Y2CoPtGa4Al8 (I4/mmm)

This crystal was modelled from YPdGa2Al4 (P4/mmm; itself a constructed crystal) by replacing 50% of the Pd by Pt in an ordered pattern, then replacing Pd by Co.

r2SCAN: meta-GGA DFT (VASP), gave the structure
SevenNet-l3i5: machine-learned potential, relaxed for itself

Computing times, on virtual CPUs of a shared Intel Xeon server
Method | k-points | One run
r2SCAN (VASP) | 6×6×6 | not given
r2SCAN (GPAW) | 6×6×6 | 7.1 min on 8 CPUs
SevenNet-l3i5 | n/a | under 1 s on 1 CPU
One run is the wall time to compute the 16-atom cell from scratch, at fixed geometry with those k-points, plus any analysis of its bands, orbitals and charges, which differs between methods.

In a related crystal, the density of states within 0.4 eV of E_F still moved on a denser k-mesh. The properties listed below are for a state with no moment on Co. The density of states is a broadened average over interpolated bands, and can be 20% or more from the value at the Fermi level itself.

The crystal is tetragonal (I4/mmm). Its primitive cell in POSCAR format:
Y2CoPtGa4Al8
1.0
-4.1375 4.1375 0
-4.1375 -4.1375 0
4.1375 0 8.2307
Al Ga Y Pt Co
8 4 2 1 1
Direct
0.4278 0.9081 0.3359
0.9081 0.4278 0.3359
0.5919 0.0722 0.6641
0.0722 0.5919 0.6641
0.9081 0.9081 0.3359
0.4278 0.4278 0.3359
0.0722 0.0722 0.6641
0.5919 0.5919 0.6641
0.0725 0.5725 0.1451
0.5725 0.0725 0.1451
0.4275 0.9275 0.8549
0.9275 0.4275 0.8549
0.0031 0.0031 0.0063
0.4969 0.4969 0.9937
0.25 0.25 0.5
0.75 0.75 0.5

At 0 K, SevenNet-l3i5 finds no imaginary vibration in a supercell of 64 atoms.

Method | Formation energy (eV/atom) | Volume per atom (Å³) | Bulk modulus (GPa) | Density of states within 0.4 eV of E_F (states/eV per atom)
r2SCAN | −0.610 | 17.61 | n/a | 0.27
SevenNet-l3i5 | −0.571 | 18.14 | 91 | n/a

It has no band gap in r2SCAN.